Relaxed structures from a DFT study of PH3 adsorbed on amorphous SiO2 with 4.1 Si-CH3 per nm²

They can include metastable forms and reference structures, such as a clean host or a free molecule. Learned potentials proposed many of the starting structures, and made any amorphous part.

A slab (C6H27O54PSi29), relaxed in r2SCAN+rVV10 with the first 34 atoms held:
117
Lattice="12.0481 0 0 -0.1842 12.0409 0 0 0 28" pbc="T T F"
H 6.495 8.504 5
H 1.397 2.37 5.221
H 5.891 4.253 5.189
H 11.44 11.547 5.236
O 0.269 11.591 5.618
O 0.771 2.226 5.933
O 8.161 3.645 6.092
H 10.633 4.226 6.212
Si 6.606 3.958 6.436
Si 6.571 8.685 6.449
Si 0.771 0.764 6.654
O 7.192 10.182 6.744
H 2.94 4.14 6.884
Si 9.444 3.98 7.027
O 5.941 2.668 7.147
O 7.549 7.546 7.092
O 5.076 8.57 7.086
O 2.237 0.405 7.21
O 6.488 5.182 7.481
O 9.145 0.083 7.704
O 11.695 0.874 7.784
O 9.067 5.368 7.81
O 3.884 10.753 7.875
O 9.703 2.679 7.951
Si 7.654 6.183 7.968
Si 7.948 10.878 8
Si 3.326 0.06 8.346
Si 10.2 1.178 8.301
Si 4.285 9.267 8.312
O 8.806 9.659 8.647
O 2.967 8.441 8.835
O 6.863 11.426 9.101
O 5.329 9.28 9.562
O 2.308 11.819 9.685
Si 2.996 4.309 8.334
O 2.999 5.903 8.477
O 4.47 1.163 8.659
Si 5.355 2.518 8.666
O 4.361 3.74 8.987
O 1.769 3.647 9.167
O 7.331 6.456 9.527
Si 2.853 7.031 9.594
O 6.51 2.626 9.815
O 10.335 1.087 9.901
Si 9.223 9.487 10.204
O 1.425 6.812 10.337
O 10.703 10.049 10.438
O 11.706 3.276 10.585
O 4.147 7.032 10.586
Si 1.276 3.344 10.683
O 9.044 7.975 10.716
Si 7.105 11.456 10.711
O 9.016 3.142 10.82
Si 10.439 2.333 10.934
Si 4.983 8.4 10.918
Si 7.571 2.409 11.025
Si 7.706 7.088 10.963
Si 2.025 0.323 11.128
O 7.923 0.842 11.061
O 8.203 10.356 11.093
O 1.976 1.957 11.19
O 0.339 11.86 11.356
O 6.425 7.96 11.514
O 1.661 4.594 11.685
Si 11.459 10.611 11.749
O 5.885 11.226 11.746
Si 1.173 6.157 11.807
O 3.974 9.255 11.85
O 8.066 5.989 12.069
O 0.34 9.361 12.187
O 2.797 11.673 12.246
O 10.736 1.769 12.406
O 11.723 6.207 12.438
O 7.051 2.723 12.537
O 1.956 7.204 12.798
Si 3.383 10.314 12.931
O 10.417 11.192 12.865
H 10.405 4.319 13.152
H 3.992 2.702 13.339
H 8.935 3.438 13.289
Si 1.165 8.553 13.322
Si 5.995 11.194 13.408
Si 10.323 0.652 13.506
Si 8.574 5.835 13.621
C 9.491 4.239 13.741
H 7.097 9.073 13.712
H 8.312 10.34 13.708
O 8.757 0.962 13.84
O 6.209 0.676 13.933
Si 7.353 1.809 13.893
O 2.268 9.587 13.862
O 4.563 10.669 13.947
Si 11.326 6.65 13.999
O 9.732 6.952 13.999
C 7.311 10.089 14.047
P 3.01 2.737 14.361
H 6.302 5.415 14.441
O 0.061 8.045 14.383
H 6.741 7.112 14.607
H 3.292 4.087 14.706
C 7.112 6.091 14.719
H 0.351 0.715 14.793
H 9.765 3.964 14.758
H -0.012 4.399 14.82
C 11.337 0.819 15.026
H 7.289 10.101 15.14
C 11.961 5.408 15.221
H 3.891 2.215 15.344
H 11.192 1.794 15.495
C 7.15 2.749 15.46
H 6.164 3.217 15.475
H 0.912 5.724 15.528
H 7.895 3.509 15.666
H 11.072 0.047 15.752
H 7.348 5.937 15.773
H 11.341 5.376 16.12
H 7.173 2.016 16.271

A slab (C6H27O54PSi29), relaxed in r2SCAN+rVV10 with the first 34 atoms held:
117
Lattice="12.0481 0 0 -0.1842 12.0409 0 0 0 28" pbc="T T F"
H 6.495 8.504 5
H 1.397 2.37 5.221
H 5.891 4.253 5.189
H 11.44 11.547 5.236
O 0.269 11.591 5.618
O 0.771 2.226 5.933
O 8.161 3.645 6.092
H 10.633 4.226 6.212
Si 6.606 3.958 6.436
Si 6.571 8.685 6.449
Si 0.771 0.764 6.654
O 7.192 10.182 6.744
H 2.94 4.14 6.884
Si 9.444 3.98 7.027
O 5.941 2.668 7.147
O 7.549 7.546 7.092
O 5.076 8.57 7.086
O 2.237 0.405 7.21
O 6.488 5.182 7.481
O 9.145 0.083 7.704
O 11.695 0.874 7.784
O 9.067 5.368 7.81
O 3.884 10.753 7.875
O 9.703 2.679 7.951
Si 7.654 6.183 7.968
Si 7.948 10.878 8
Si 3.326 0.06 8.346
Si 10.2 1.178 8.301
Si 4.285 9.267 8.312
O 8.806 9.659 8.647
O 2.967 8.441 8.835
O 6.863 11.426 9.101
O 5.329 9.28 9.562
O 2.308 11.819 9.685
Si 2.998 4.309 8.334
O 2.999 5.903 8.477
O 4.47 1.164 8.659
Si 5.356 2.518 8.666
O 4.363 3.741 8.987
O 1.773 3.642 9.167
O 7.331 6.454 9.527
Si 2.852 7.031 9.594
O 6.51 2.623 9.818
O 10.335 1.088 9.901
Si 9.222 9.485 10.204
O 1.424 6.812 10.336
O 10.701 10.046 10.437
O 11.704 3.279 10.581
O 4.147 7.032 10.586
Si 1.275 3.345 10.681
O 9.044 7.973 10.716
Si 7.105 11.457 10.712
O 9.016 3.143 10.821
Si 10.44 2.335 10.932
Si 4.984 8.399 10.918
Si 7.571 2.407 11.028
Si 7.706 7.086 10.964
Si 2.022 0.321 11.127
O 7.927 0.841 11.062
O 8.201 10.354 11.093
O 1.969 1.956 11.197
O 0.336 11.859 11.353
O 6.426 7.959 11.513
O 1.657 4.594 11.684
Si 11.459 10.609 11.746
O 5.885 11.232 11.748
Si 1.172 6.158 11.806
O 3.977 9.254 11.853
O 8.066 5.988 12.071
O 0.342 9.362 12.187
O 2.791 11.667 12.243
O 10.741 1.771 12.403
O 11.722 6.207 12.438
O 7.055 2.72 12.541
O 1.955 7.205 12.796
Si 3.383 10.313 12.931
O 10.417 11.191 12.863
H 3.837 2.537 13.209
H 10.404 4.32 13.156
H 8.932 3.44 13.288
Si 1.166 8.553 13.322
Si 5.995 11.197 13.41
Si 10.328 0.651 13.501
Si 8.572 5.836 13.624
C 9.488 4.239 13.743
H 7.094 9.073 13.707
H 8.31 10.339 13.709
O 8.767 0.964 13.845
O 6.216 0.677 13.941
Si 7.362 1.81 13.901
O 2.269 9.586 13.863
O 4.561 10.676 13.947
Si 11.326 6.652 14
O 9.732 6.952 14.001
C 7.308 10.088 14.046
H 1.987 2.778 14.092
O 0.059 8.047 14.382
P 3.343 2.806 14.51
H 6.306 5.404 14.467
H 6.73 7.107 14.601
C 7.112 6.092 14.725
H 0.368 0.672 14.77
H 9.758 3.963 14.761
H 3.35 1.437 14.882
H 11.972 4.391 14.851
C 11.361 0.819 15.011
H 7.285 10.095 15.139
C -0.078 5.415 15.22
H 11.249 1.806 15.464
C 7.161 2.742 15.472
H 6.156 3.166 15.519
H 0.952 5.688 15.46
H 7.877 3.535 15.659
H 11.084 0.07 15.755
H 7.358 5.957 15.78
H 11.402 5.443 16.152
H 7.241 2.01 16.28
